Relaxed structures from a DFT study of Mn substituting for Ru at the coincidence interface of RuAl(110) with N-terminated TiN(111)

They can include metastable forms and reference structures, such as a clean host or a free molecule. Learned potentials proposed many of the starting structures, and made any amorphous part.

A periodic cell (Al78MnN84Ru77Ti63, net moment 3.6 μB), relaxed in r2SCAN with the first 68 atoms held:
303
Lattice="-2.9827 8.4365 0 -17.8964 -4.2182 0 0.0428 -0.6317 20.9972" pbc="T T T"
Ti -6.276 -0.769 17.341
Ti -1.321 0.802 17.264
Ti -15.205 1.019 17.34
Ti -4.257 1.421 17.283
Ti -18.213 1.636 17.342
Ti -11.225 5.445 17.327
Ti -3.301 6.458 17.33
Ti -16.229 -4.036 17.393
Ti -11.24 -2.417 17.398
Ti -17.233 -1.185 17.447
Ti -9.238 -0.168 17.371
Ti -12.188 0.432 17.402
Ti -7.21 2.055 17.411
Ti -16.2 3.789 17.416
Ti -5.223 4.242 17.444
Ti -8.235 4.855 17.353
Ti -6.272 7.06 17.384
Ti -14.247 -1.791 17.511
Ti -10.185 2.658 17.452
Ti -13.209 3.204 17.458
Ti -2.273 3.633 17.485
N -17.883 -4.485 18.329
N -19.894 1.172 18.316
N -3.921 3.05 18.325
N -17.866 3.3 18.32
N -6.909 3.782 18.322
N -18.877 -1.853 18.401
N -2.942 0.342 18.428
N -14.887 2.618 18.404
N -9.933 4.431 18.433
N -4.916 5.973 18.383
N -15.898 -2.361 18.492
N -10.828 -0.698 18.526
N -16.986 0.495 18.493
N -5.899 0.877 18.505
N -8.864 1.602 18.53
N -11.845 2.06 18.506
N -12.892 4.904 18.521
N -12.853 -2.908 18.565
N -7.933 -1.406 18.616
N -13.88 -0.031 18.613
N -7.905 6.545 18.618
Ru -12.301 -0.96 19.931
Ru -15.267 -0.964 19.99
Ru -9.402 -0.799 20.03
Ru -6.415 -0.804 19.986
Al -1.974 1.276 20.005
Ru -18.279 -0.886 20.083
Ru -3.489 -0.833 20.1
Al -13.861 1.266 20.127
Ru -9.4 3.31 20.069
Ru -12.399 3.364 20.076
Al -10.833 5.459 20.068
Al -16.813 -3.007 20.161
Al -10.811 -3.02 20.215
Al -19.839 1.221 20.199
Al -16.813 1.253 20.227
Al -10.934 1.277 20.153
Al -7.927 1.266 20.227
Al -4.974 1.277 20.187
Ru -18.278 3.332 20.22
Ru -3.528 3.348 20.229
Ru -15.349 3.351 20.187
Ru -6.46 3.392 20.171
Al -7.901 5.463 20.235
Al -4.966 5.511 20.235
Ru -3.383 7.598 20.181
Al -13.825 -3.034 20.267
Ru -18.408 -2.36 1.169
Ru -15.41 -2.365 1.22
Ru -12.382 -2.34 1.23
Al -16.872 -0.258 1.248
Ru -15.364 1.83 1.18
Ru -12.413 1.827 1.158
Ru -9.445 1.829 1.205
Ru -18.369 1.863 1.207
Ru -6.457 1.86 1.218
Ru -3.453 1.89 1.18
Al -13.865 3.966 1.248
Al -10.92 3.96 1.207
Ru -12.384 6.106 1.185
Ru -9.461 6.092 1.153
Ru -6.477 6.09 1.246
Ru -3.478 6.078 1.209
Al -13.91 -0.264 1.25
Al -10.931 -0.25 1.265
Al -7.911 -0.245 1.274
Al -4.964 -0.234 1.27
Al -2.025 -0.243 1.258
Al -19.898 3.966 1.31
Al -16.86 3.969 1.323
Al -7.976 3.968 1.275
Al -4.987 3.982 1.345
Al -1.93 3.981 1.267
Al -16.908 -2.365 3.335
Al -13.899 -2.368 3.349
Al -10.899 -2.368 3.341
Ru -15.402 -0.259 3.346
Ru -12.413 -0.262 3.348
Ru -6.443 -0.25 3.349
Al -13.905 1.846 3.322
Al -10.926 1.845 3.314
Al -19.872 1.863 3.332
Al -16.874 1.859 3.33
Al -7.933 1.855 3.337
Al -4.942 1.863 3.337
Al -1.984 1.861 3.33
Ru -12.403 3.954 3.324
Ru -9.447 3.96 3.33
Al -10.914 6.071 3.324
Al -7.966 6.072 3.329
Al -4.96 6.074 3.343
Ru -18.373 -0.254 3.357
Ru -9.42 -0.259 3.354
Ru -3.473 -0.246 3.355
Ru -18.377 3.971 3.375
Ru -15.372 3.961 3.36
Ru -6.463 3.962 3.375
Ru -3.453 3.964 3.369
Ru -3.487 8.191 3.357
Ru -9.417 -2.38 5.44
Al -10.91 -0.268 5.449
Ru -12.405 1.849 5.411
Ru -18.388 1.853 5.444
Ru -9.413 1.852 5.419
Ru -9.432 6.067 5.444
Ru -6.455 6.073 5.439
Ru -18.4 -2.361 5.455
Ru -15.392 -2.363 5.452
Ru -12.395 -2.383 5.455
Al -16.891 -0.258 5.49
Al -13.905 -0.263 5.469
Al -7.91 -0.257 5.463
Al -4.962 -0.255 5.469
Al -1.999 -0.253 5.463
Ru -15.399 1.851 5.466
Ru -6.429 1.857 5.463
Ru -3.475 1.86 5.479
Al -13.893 3.948 5.487
Al -19.881 3.971 5.461
Al -16.861 3.957 5.486
Al -10.931 3.954 5.465
Al -7.945 3.961 5.457
Al -4.944 3.968 5.473
Al -1.981 3.964 5.483
Ru -3.467 6.073 5.452
Al -16.915 -2.362 7.493
Al -13.871 -2.377 7.516
Al -10.861 -2.393 7.537
Ru -9.392 -0.274 7.546
Al -13.868 1.829 7.481
Al -10.89 1.835 7.454
Al -7.897 1.849 7.514
Al -19.868 1.859 7.547
Al -16.952 1.85 7.525
Al -10.908 6.049 7.525
Al -7.966 6.06 7.521
Al -4.952 6.063 7.532
Ru -12.378 -0.275 7.576
Ru -6.414 -0.275 7.637
Ru -3.497 -0.29 7.612
Ru -0.519 -0.288 7.574
Ru -18.418 -0.235 7.628
Al -2.017 1.846 7.559
Al -4.959 1.857 7.589
Ru -12.42 3.928 7.627
Ru -18.372 3.957 7.575
Ru -9.418 3.955 7.579
Ru -6.431 3.988 7.589
Ru -3.466 3.987 7.645
Ru -15.394 -0.2 7.669
Ru -15.375 3.884 7.734
Al -19.903 4.004 9.523
Ru -18.395 -2.408 9.62
Ru -12.412 -2.428 9.633
Ru -15.469 -2.347 9.586
Al -13.81 -0.372 9.588
Al -16.976 -0.341 9.592
Al -10.851 -0.327 9.558
Al -7.925 -0.272 9.555
Al -2.057 -0.24 9.584
Ru -12.301 1.826 9.577
Ru -9.361 1.794 9.614
Al -10.854 3.901 9.614
Al -7.91 3.921 9.566
Al -4.903 3.914 9.643
Ru -9.352 -2.407 9.691
Al -5.005 -0.27 9.725
Mn -15.396 1.795 9.74
Ru -3.445 1.822 9.726
Ru -6.435 1.878 9.719
Al -1.982 3.911 9.691
Al -16.997 4.05 9.653
Ru -18.47 1.924 9.815
Al -13.811 3.923 9.836
Ru -9.418 5.994 9.809
Ru -6.433 5.984 9.765
Ru -3.521 6.145 9.86
N -7.937 -1.342 11.177
N -0.005 -0.305 11.224
N -16.789 0.562 11.242
N -1.973 5.244 11.189
N -7.905 6.614 11.178
N -2.95 0.299 11.277
N -14.848 2.803 11.327
N -3.998 3.145 11.291
N -17.819 3.339 11.305
N -6.976 3.605 11.264
N -9.943 4.332 11.295
N -5.004 5.911 11.266
N -18.857 -1.612 11.385
N -10.937 -0.763 11.415
N -5.914 0.774 11.365
N -12.895 4.867 11.374
N -12.881 -2.959 11.476
N -15.89 -2.295 11.483
N -13.871 -0.12 11.451
N -8.939 1.428 11.477
N -11.926 2.165 11.472
Ti -10.625 0.967 12.347
Ti -2.636 2.003 12.336
Ti -5.659 2.547 12.345
Ti -19.494 2.784 12.274
Ti -14.548 -3.396 12.399
Ti -17.551 -2.793 12.394
Ti -9.577 -1.851 12.413
Ti -15.533 -0.618 12.418
Ti -7.61 0.352 12.437
Ti -13.558 1.586 12.375
Ti -16.515 2.178 12.442
Ti -8.631 3.151 12.383
Ti -3.661 4.77 12.412
Ti -6.603 5.377 12.425
Ti -4.607 7.626 12.403
Ti -12.554 -1.24 12.462
Ti -4.621 -0.237 12.468
Ti -18.545 -0.026 12.471
Ti -11.58 3.788 12.519
Ti -14.534 4.412 12.515
Ti -9.568 5.976 12.457
N -1.316 0.851 13.64
N -18.201 1.669 13.632
N -2.302 3.66 13.648
N -5.28 4.232 13.636
N -8.251 4.838 13.65
N -3.288 6.461 13.607
N -6.276 7.037 13.641
N -16.224 -4.007 13.666
N -11.226 -2.373 13.738
N -14.221 -1.79 13.732
N -17.201 -1.162 13.687
N -6.279 -0.793 13.684
N -9.252 -0.188 13.715
N -12.226 0.432 13.736
N -15.204 1.048 13.698
N -4.287 1.444 13.657
N -7.262 2.023 13.679
N -10.238 2.629 13.717
N -13.217 3.237 13.745
N -16.2 3.846 13.726
N -11.228 5.469 13.693
Ti -17.865 -4.54 14.817
Ti -2.967 0.264 14.838
Ti -15.887 -2.295 14.929
Ti -18.891 -1.708 14.871
Ti -7.905 -1.322 14.908
Ti -10.872 -0.722 14.921
Ti -13.894 -0.119 14.928
Ti -16.869 0.497 14.901
Ti -5.951 0.879 14.888
Ti -19.851 1.13 14.852
Ti -8.915 1.5 14.925
Ti -11.897 2.097 14.947
Ti -14.859 2.709 14.935
Ti -3.943 3.114 14.86
Ti -17.862 3.303 14.866
Ti -6.928 3.712 14.867
Ti -9.896 4.331 14.909
Ti -12.878 4.943 14.946
Ti -4.982 5.93 14.87
Ti -7.937 6.534 14.887
Ti -12.895 -2.915 14.967
N -1.643 -0.85 16.047
N -14.539 -3.425 16.126
N -17.538 -2.846 16.058
N -4.617 -0.257 16.103
N -18.539 -0.057 16.101
N -7.592 0.371 16.145
N -13.546 1.548 16.15
N -2.632 1.98 16.055
N -16.543 2.169 16.107
N -5.606 2.581 16.081
N -19.532 2.798 16.055
N -8.582 3.186 16.115
N -11.557 3.767 16.14
N -3.621 4.78 16.056
N -6.594 5.397 16.08
N -9.566 6.003 16.111
N -9.571 -1.827 16.151
N -12.558 -1.248 16.185
N -15.549 -0.674 16.169
N -10.566 0.975 16.159
N -14.532 4.367 16.157

A periodic cell (Al78MnN84Ru77Ti63, net moment 3.6 μB), relaxed in r2SCAN with the first 68 atoms held:
303
Lattice="-2.9827 8.4365 0 -17.8964 -4.2182 0 0.0428 -0.6317 20.9972" pbc="T T T"
Ti -6.276 -0.769 17.341
Ti -1.321 0.802 17.264
Ti -15.205 1.019 17.34
Ti -4.257 1.421 17.283
Ti -18.213 1.636 17.342
Ti -11.225 5.445 17.327
Ti -3.301 6.458 17.33
Ti -16.229 -4.036 17.393
Ti -11.24 -2.417 17.398
Ti -17.233 -1.185 17.447
Ti -9.238 -0.168 17.371
Ti -12.188 0.432 17.402
Ti -7.21 2.055 17.411
Ti -16.2 3.789 17.416
Ti -5.223 4.242 17.444
Ti -8.235 4.855 17.353
Ti -6.272 7.06 17.384
Ti -14.247 -1.791 17.511
Ti -10.185 2.658 17.452
Ti -13.209 3.204 17.458
Ti -2.273 3.633 17.485
N -17.883 -4.485 18.329
N -19.894 1.172 18.316
N -3.921 3.05 18.325
N -17.866 3.3 18.32
N -6.909 3.782 18.322
N -18.877 -1.853 18.401
N -2.942 0.342 18.428
N -14.887 2.618 18.404
N -9.933 4.431 18.433
N -4.916 5.973 18.383
N -15.898 -2.361 18.492
N -10.828 -0.698 18.526
N -16.986 0.495 18.493
N -5.899 0.877 18.505
N -8.864 1.602 18.53
N -11.845 2.06 18.506
N -12.892 4.904 18.521
N -12.853 -2.908 18.565
N -7.933 -1.406 18.616
N -13.88 -0.031 18.613
N -7.905 6.545 18.618
Ru -12.301 -0.96 19.931
Ru -15.267 -0.964 19.99
Ru -9.402 -0.799 20.03
Ru -6.415 -0.804 19.986
Al -1.974 1.276 20.005
Ru -18.279 -0.886 20.083
Ru -3.489 -0.833 20.1
Al -13.861 1.266 20.127
Ru -9.4 3.31 20.069
Ru -12.399 3.364 20.076
Al -10.833 5.459 20.068
Al -16.813 -3.007 20.161
Al -10.811 -3.02 20.215
Al -19.839 1.221 20.199
Al -16.813 1.253 20.227
Al -10.934 1.277 20.153
Al -7.927 1.266 20.227
Al -4.974 1.277 20.187
Ru -18.278 3.332 20.22
Ru -3.528 3.348 20.229
Ru -15.349 3.351 20.187
Ru -6.46 3.392 20.171
Al -7.901 5.463 20.235
Al -4.966 5.511 20.235
Ru -3.383 7.598 20.181
Al -13.825 -3.034 20.267
Ru -18.413 -2.354 1.163
Ru -15.41 -2.355 1.219
Ru -12.382 -2.333 1.227
Al -16.873 -0.251 1.248
Al -13.908 -0.257 1.25
Ru -15.365 1.837 1.181
Ru -12.413 1.837 1.158
Ru -9.45 1.836 1.209
Ru -18.371 1.869 1.206
Ru -6.461 1.866 1.218
Ru -3.457 1.896 1.179
Al -10.922 3.967 1.208
Ru -12.387 6.113 1.186
Ru -9.462 6.098 1.153
Ru -6.479 6.095 1.245
Ru -3.479 6.084 1.21
Al -10.933 -0.243 1.267
Al -7.917 -0.238 1.278
Al -4.967 -0.228 1.27
Al -2.028 -0.238 1.258
Al -19.9 3.973 1.307
Al -16.861 3.976 1.321
Al -13.867 3.973 1.25
Al -7.98 3.974 1.274
Al -4.99 3.988 1.345
Al -1.935 3.987 1.264
Al -13.892 -2.351 3.34
Al -10.905 -2.354 3.339
Al -16.924 -2.349 3.312
Ru -18.383 -0.239 3.349
Ru -15.401 -0.242 3.344
Ru -12.413 -0.243 3.35
Al -19.872 1.876 3.339
Al -16.88 1.872 3.331
Al -13.901 1.863 3.324
Al -10.939 1.862 3.333
Al -7.939 1.866 3.342
Al -4.947 1.875 3.336
Al -1.991 1.872 3.325
Ru -12.407 3.969 3.326
Ru -9.45 3.972 3.331
Al -10.915 6.083 3.319
Al -7.97 6.084 3.328
Al -4.964 6.086 3.342
Ru -9.43 -0.244 3.363
Ru -6.448 -0.238 3.35
Ru -3.479 -0.234 3.354
Ru -18.38 3.984 3.373
Ru -15.378 3.975 3.36
Ru -6.468 3.974 3.374
Ru -3.457 3.978 3.367
Ru -3.49 8.201 3.355
Ru -15.418 -2.352 5.407
Ru -9.413 -2.356 5.43
Ru -18.407 -2.344 5.442
Ru -12.436 1.864 5.445
Ru -9.422 1.869 5.426
Ru -9.438 6.084 5.444
Ru -6.46 6.09 5.438
Ru -12.396 -2.357 5.463
Al -16.905 -0.232 5.469
Al -13.909 -0.247 5.468
Al -10.93 -0.241 5.47
Al -7.913 -0.236 5.467
Al -4.969 -0.239 5.47
Al -2.004 -0.235 5.462
Ru -18.381 1.877 5.456
Ru -15.398 1.876 5.455
Ru -6.434 1.874 5.465
Ru -3.482 1.878 5.475
Al -19.886 3.981 5.462
Al -16.863 3.984 5.487
Al -13.899 3.979 5.49
Al -10.94 3.965 5.465
Al -7.951 3.978 5.457
Al -4.951 3.986 5.468
Al -1.986 3.986 5.476
Ru -3.474 6.092 5.453
Al -13.944 -2.34 7.438
Al -16.917 -2.343 7.476
Al -10.838 -2.343 7.508
Ru -9.398 -0.246 7.549
Al -19.878 1.889 7.55
Al -10.903 1.852 7.462
Al -7.9 1.874 7.519
Al -2.02 1.874 7.547
Al -10.917 6.072 7.526
Al -7.971 6.083 7.519
Al -4.956 6.091 7.534
Ru -6.421 -0.254 7.642
Ru -3.502 -0.267 7.61
Ru -0.522 -0.254 7.569
Ru -18.423 -0.205 7.609
Ru -15.425 -0.225 7.584
Al -16.908 1.898 7.551
Al -13.956 1.873 7.557
Al -4.964 1.878 7.591
Ru -18.374 3.986 7.582
Ru -12.428 3.953 7.62
Ru -9.422 3.98 7.58
Ru -6.434 4.01 7.586
Ru -3.476 4.011 7.636
Ru -12.417 -0.297 7.67
Ru -15.37 4.056 7.758
Al -19.92 4.033 9.53
Ru -18.392 -2.35 9.603
Ru -15.447 -2.327 9.573
Mn -12.458 -2.337 9.643
Al -16.941 -0.259 9.566
Al -7.931 -0.252 9.562
Al -10.812 -0.235 9.576
Al -2.05 -0.201 9.575
Al -13.975 -0.125 9.606
Ru -9.361 1.834 9.623
Ru -12.3 1.85 9.586
Al -10.869 3.931 9.605
Al -4.908 3.936 9.642
Al -7.902 3.954 9.567
Ru -9.384 -2.386 9.692
Al -5.008 -0.246 9.726
Ru -3.439 1.849 9.716
Ru -15.52 1.876 9.739
Ru -6.434 1.903 9.726
Al -1.989 3.946 9.66
Al -16.982 3.979 9.671
Ru -18.497 1.947 9.795
Al -13.811 3.851 9.828
Ru -9.426 6.014 9.806
Ru -6.44 6.017 9.765
Ru -3.55 6.173 9.866
N -7.94 -1.335 11.18
N -0.003 -0.327 11.236
N -1.963 5.236 11.182
N -7.913 6.611 11.183
N -2.95 0.302 11.271
N -16.735 0.496 11.3
N -3.996 3.146 11.29
N -17.847 3.331 11.32
N -6.98 3.602 11.269
N -9.949 4.33 11.289
N -5.017 5.9 11.27
N -12.854 -2.968 11.426
N -18.847 -1.635 11.396
N -10.933 -0.771 11.399
N -5.91 0.775 11.362
N -14.859 2.832 11.405
N -12.924 4.863 11.356
N -15.869 -2.321 11.473
N -13.827 -0.206 11.475
N -8.931 1.424 11.478
N -11.923 2.154 11.488
Ti -13.569 1.562 12.321
Ti -2.63 2.002 12.337
Ti -5.655 2.547 12.345
Ti -19.492 2.776 12.298
Ti -14.529 -3.415 12.386
Ti -17.537 -2.804 12.385
Ti -9.574 -1.86 12.411
Ti -7.61 0.349 12.444
Ti -10.615 0.963 12.352
Ti -16.501 2.163 12.377
Ti -8.633 3.153 12.382
Ti -3.65 4.772 12.393
Ti -6.604 5.372 12.425
Ti -4.6 7.623 12.393
Ti -12.534 -1.263 12.483
Ti -15.519 -0.656 12.453
Ti -4.619 -0.239 12.468
Ti -18.53 -0.033 12.452
Ti -11.588 3.784 12.517
Ti -14.527 4.393 12.539
Ti -9.568 5.976 12.452
N -1.313 0.842 13.639
N -18.192 1.658 13.635
N -2.293 3.659 13.646
N -5.278 4.229 13.637
N -3.289 6.454 13.608
N -6.275 7.035 13.64
N -16.215 -4.016 13.667
N -11.218 -2.383 13.748
N -14.206 -1.811 13.74
N -17.194 -1.178 13.688
N -6.277 -0.795 13.685
N -9.251 -0.192 13.713
N -12.22 0.422 13.738
N -15.196 1.039 13.698
N -4.285 1.442 13.656
N -7.261 2.022 13.681
N -10.238 2.627 13.715
N -13.211 3.224 13.746
N -16.203 3.838 13.732
N -8.252 4.835 13.65
N -11.229 5.464 13.69
Ti -17.863 -4.544 14.817
Ti -2.968 0.263 14.841
Ti -15.878 -2.307 14.931
Ti -18.876 -1.711 14.867
Ti -7.905 -1.325 14.908
Ti -10.86 -0.725 14.932
Ti -13.877 -0.132 14.939
Ti -16.868 0.491 14.898
Ti -5.948 0.878 14.888
Ti -19.862 1.117 14.86
Ti -8.913 1.497 14.928
Ti -11.902 2.093 14.935
Ti -14.858 2.696 14.933
Ti -3.942 3.11 14.857
Ti -17.855 3.293 14.865
Ti -6.929 3.708 14.87
Ti -9.897 4.329 14.906
Ti -4.981 5.929 14.866
Ti -7.939 6.53 14.888
Ti -12.891 -2.908 14.977
Ti -12.874 4.943 14.954
N -1.642 -0.852 16.046
N -14.533 -3.434 16.128
N -17.535 -2.85 16.06
N -4.615 -0.258 16.103
N -18.537 -0.06 16.1
N -7.591 0.371 16.145
N -2.63 1.979 16.052
N -16.541 2.162 16.107
N -5.605 2.58 16.08
N -19.529 2.793 16.052
N -8.582 3.184 16.116
N -11.556 3.763 16.14
N -3.62 4.778 16.056
N -6.594 5.396 16.079
N -9.566 6 16.112
N -9.566 -1.831 16.156
N -12.555 -1.25 16.189
N -15.545 -0.678 16.168
N -10.564 0.976 16.159
N -13.545 1.545 16.15
N -14.529 4.36 16.158

A periodic cell (Al78MnN84Ru77Ti63, net moment 3.5 μB), relaxed in r2SCAN with the first 68 atoms held:
303
Lattice="-2.9827 8.4365 0 -17.8964 -4.2182 0 0.0428 -0.6317 20.9972" pbc="T T T"
Ti -6.276 -0.769 17.341
Ti -1.321 0.802 17.264
Ti -15.205 1.019 17.34
Ti -4.257 1.421 17.283
Ti -18.213 1.636 17.342
Ti -11.225 5.445 17.327
Ti -3.301 6.458 17.33
Ti -16.229 -4.036 17.393
Ti -11.24 -2.417 17.398
Ti -17.233 -1.185 17.447
Ti -9.238 -0.168 17.371
Ti -12.188 0.432 17.402
Ti -7.21 2.055 17.411
Ti -16.2 3.789 17.416
Ti -5.223 4.242 17.444
Ti -8.235 4.855 17.353
Ti -6.272 7.06 17.384
Ti -14.247 -1.791 17.511
Ti -10.185 2.658 17.452
Ti -13.209 3.204 17.458
Ti -2.273 3.633 17.485
N -17.883 -4.485 18.329
N -19.894 1.172 18.316
N -3.921 3.05 18.325
N -17.866 3.3 18.32
N -6.909 3.782 18.322
N -18.877 -1.853 18.401
N -2.942 0.342 18.428
N -14.887 2.618 18.404
N -9.933 4.431 18.433
N -4.916 5.973 18.383
N -15.898 -2.361 18.492
N -10.828 -0.698 18.526
N -16.986 0.495 18.493
N -5.899 0.877 18.505
N -8.864 1.602 18.53
N -11.845 2.06 18.506
N -12.892 4.904 18.521
N -12.853 -2.908 18.565
N -7.933 -1.406 18.616
N -13.88 -0.031 18.613
N -7.905 6.545 18.618
Ru -12.301 -0.96 19.931
Ru -15.267 -0.964 19.99
Ru -9.402 -0.799 20.03
Ru -6.415 -0.804 19.986
Al -1.974 1.276 20.005
Ru -18.279 -0.886 20.083
Ru -3.489 -0.833 20.1
Al -13.861 1.266 20.127
Ru -9.4 3.31 20.069
Ru -12.399 3.364 20.076
Al -10.833 5.459 20.068
Al -16.813 -3.007 20.161
Al -10.811 -3.02 20.215
Al -19.839 1.221 20.199
Al -16.813 1.253 20.227
Al -10.934 1.277 20.153
Al -7.927 1.266 20.227
Al -4.974 1.277 20.187
Ru -18.278 3.332 20.22
Ru -3.528 3.348 20.229
Ru -15.349 3.351 20.187
Ru -6.46 3.392 20.171
Al -7.901 5.463 20.235
Al -4.966 5.511 20.235
Ru -3.383 7.598 20.181
Al -13.825 -3.034 20.267
Ru -18.41 -2.358 1.165
Ru -15.409 -2.358 1.217
Ru -12.38 -2.333 1.227
Al -16.872 -0.253 1.243
Al -13.906 -0.258 1.244
Ru -15.362 1.835 1.18
Ru -12.41 1.836 1.158
Ru -9.446 1.835 1.209
Ru -18.369 1.865 1.204
Ru -6.458 1.865 1.219
Ru -3.455 1.893 1.179
Al -13.861 3.974 1.246
Al -10.917 3.967 1.208
Ru -12.382 6.115 1.186
Ru -9.46 6.097 1.156
Ru -6.479 6.092 1.248
Ru -3.476 6.081 1.209
Al -10.926 -0.243 1.266
Al -7.91 -0.238 1.282
Al -4.965 -0.23 1.274
Al -2.027 -0.241 1.26
Al -19.899 3.97 1.305
Al -16.861 3.973 1.316
Al -7.977 3.972 1.279
Al -4.989 3.985 1.347
Al -1.931 3.984 1.263
Al -16.91 -2.355 3.322
Al -13.895 -2.355 3.337
Al -10.894 -2.353 3.333
Ru -18.374 -0.244 3.348
Ru -15.398 -0.246 3.335
Ru -12.41 -0.244 3.343
Al -19.866 1.872 3.336
Al -16.878 1.868 3.323
Al -13.894 1.862 3.321
Al -10.929 1.861 3.331
Al -7.933 1.864 3.345
Al -4.944 1.87 3.34
Al -1.985 1.868 3.326
Ru -15.372 3.973 3.349
Ru -12.399 3.97 3.322
Ru -9.447 3.97 3.336
Al -10.91 6.084 3.333
Al -7.97 6.079 3.338
Al -4.953 6.08 3.335
Ru -9.419 -0.244 3.364
Ru -6.441 -0.242 3.361
Ru -3.475 -0.239 3.36
Ru -18.376 3.98 3.365
Ru -6.463 3.968 3.379
Ru -3.45 3.972 3.364
Ru -3.485 8.199 3.354
Ru -18.394 -2.351 5.443
Ru -15.394 -2.356 5.427
Ru -12.392 -2.355 5.438
Ru -9.425 -2.356 5.442
Ru -15.398 1.868 5.442
Ru -12.42 1.873 5.434
Ru -9.41 1.87 5.433
Ru -6.438 6.084 5.427
Ru -3.46 6.086 5.449
Al -16.892 -0.245 5.467
Al -13.905 -0.245 5.452
Al -10.917 -0.236 5.458
Al -7.908 -0.245 5.485
Al -4.964 -0.25 5.489
Al -1.994 -0.241 5.465
Ru -18.37 1.87 5.455
Ru -6.431 1.862 5.474
Ru -3.472 1.868 5.475
Al -19.872 3.978 5.454
Al -16.86 3.98 5.469
Al -13.891 3.973 5.471
Al -10.932 3.974 5.471
Al -7.945 3.978 5.465
Al -4.935 3.974 5.463
Al -1.973 3.978 5.473
Ru -9.435 6.083 5.468
Al -16.907 -2.351 7.481
Al -13.876 -2.345 7.489
Al -10.882 -2.346 7.536
Al -19.859 1.877 7.548
Al -16.899 1.877 7.55
Al -13.949 1.863 7.53
Al -10.892 1.868 7.465
Al -7.897 1.86 7.538
Al -1.999 1.863 7.544
Al -10.956 6.067 7.534
Al -7.909 6.063 7.491
Al -4.938 6.079 7.529
Ru -3.487 -0.278 7.622
Ru -0.502 -0.267 7.565
Ru -18.403 -0.214 7.612
Ru -15.404 -0.24 7.585
Ru -12.409 -0.232 7.579
Ru -9.404 -0.246 7.559
Al -4.951 1.855 7.591
Ru -18.361 3.981 7.577
Ru -15.368 3.981 7.626
Ru -12.428 3.96 7.627
Ru -9.413 4.008 7.628
Ru -6.41 3.987 7.571
Ru -3.453 4 7.628
Ru -6.412 -0.314 7.732
Al -10.891 -0.265 9.548
Al -7.835 3.908 9.548
Al -19.9 4.02 9.527
Ru -18.374 -2.365 9.613
Ru -12.458 -2.382 9.611
Ru -15.449 -2.342 9.578
Al -16.914 -0.264 9.564
Al -13.902 -0.234 9.593
Al -7.994 -0.205 9.607
Al -2.01 -0.194 9.58
Ru -9.385 1.848 9.633
Ru -12.33 1.864 9.575
Al -10.907 3.927 9.624
Al -4.883 3.925 9.628
Al -16.917 4.004 9.636
Ru -9.416 -2.359 9.737
Ru -15.455 1.879 9.711
Ru -6.407 1.881 9.727
Ru -3.414 1.859 9.706
Al -1.96 3.948 9.661
Al -4.913 -0.211 9.783
Ru -18.455 1.955 9.804
Al -13.88 3.941 9.797
Mn -9.44 6.037 9.819
Ru -6.384 6.015 9.756
Ru -3.523 6.153 9.861
N -7.956 6.615 11.146
N -7.945 -1.339 11.188
N -0.022 -0.312 11.217
N -1.963 5.241 11.18
N -2.995 0.294 11.252
N -16.758 0.493 11.3
N -4.001 3.14 11.29
N -17.844 3.351 11.304
N -6.984 3.596 11.277
N -9.958 4.356 11.273
N -5.001 5.897 11.275
N -18.857 -1.629 11.39
N -10.918 -0.778 11.389
N -5.91 0.788 11.385
N -14.866 2.839 11.399
N -12.905 4.859 11.374
N -12.87 -2.97 11.465
N -15.88 -2.314 11.475
N -13.846 -0.185 11.478
N -8.928 1.418 11.476
N -11.925 2.157 11.477
Ti -10.619 0.962 12.346
Ti -13.574 1.571 12.312
Ti -2.641 2.002 12.334
Ti -16.514 2.172 12.346
Ti -19.502 2.781 12.282
Ti -14.529 -3.411 12.399
Ti -17.543 -2.8 12.384
Ti -9.57 -1.855 12.424
Ti -5.654 2.557 12.363
Ti -8.647 3.166 12.37
Ti -3.661 4.773 12.4
Ti -6.62 5.375 12.398
Ti -4.615 7.616 12.396
Ti -12.539 -1.256 12.457
Ti -15.529 -0.648 12.452
Ti -4.63 -0.237 12.489
Ti -18.542 -0.032 12.456
Ti -7.601 0.353 12.452
Ti -11.597 3.784 12.521
Ti -14.531 4.397 12.546
Ti -9.581 5.979 12.475
N -1.321 0.842 13.636
N -18.197 1.664 13.628
N -2.3 3.657 13.646
N -5.285 4.236 13.635
N -8.253 4.835 13.644
N -3.29 6.458 13.604
N -6.281 7.033 13.636
N -16.227 -4.014 13.667
N -14.211 -1.806 13.741
N -17.2 -1.175 13.69
N -6.283 -0.791 13.689
N -9.254 -0.188 13.72
N -12.222 0.425 13.736
N -15.204 1.045 13.697
N -4.287 1.444 13.661
N -7.268 2.023 13.685
N -10.239 2.626 13.713
N -13.215 3.224 13.747
N -16.208 3.837 13.735
N -11.236 5.464 13.697
N -11.222 -2.378 13.75
Ti -17.869 -4.542 14.814
Ti -2.97 0.266 14.843
Ti -15.885 -2.305 14.932
Ti -18.881 -1.71 14.866
Ti -7.905 -1.322 14.913
Ti -10.867 -0.723 14.93
Ti -13.874 -0.133 14.934
Ti -16.873 0.493 14.897
Ti -5.953 0.876 14.897
Ti -19.867 1.121 14.857
Ti -8.918 1.498 14.932
Ti -11.904 2.094 14.938
Ti -14.861 2.696 14.93
Ti -3.941 3.107 14.86
Ti -17.858 3.295 14.861
Ti -6.935 3.711 14.864
Ti -9.899 4.331 14.907
Ti -4.983 5.928 14.863
Ti -7.939 6.53 14.885
Ti -12.892 -2.903 14.979
Ti -12.873 4.945 14.955
N -1.644 -0.852 16.045
N -14.536 -3.433 16.127
N -17.537 -2.85 16.06
N -4.616 -0.259 16.105
N -18.539 -0.058 16.098
N -7.593 0.373 16.149
N -13.549 1.545 16.149
N -2.631 1.979 16.054
N -16.544 2.164 16.104
N -5.607 2.583 16.081
N -19.532 2.794 16.05
N -8.583 3.186 16.116
N -11.559 3.762 16.141
N -3.622 4.779 16.056
N -6.595 5.397 16.079
N -9.566 6 16.112
N -9.57 -1.829 16.157
N -12.557 -1.249 16.189
N -15.548 -0.675 16.165
N -10.566 0.976 16.159
N -14.531 4.361 16.158
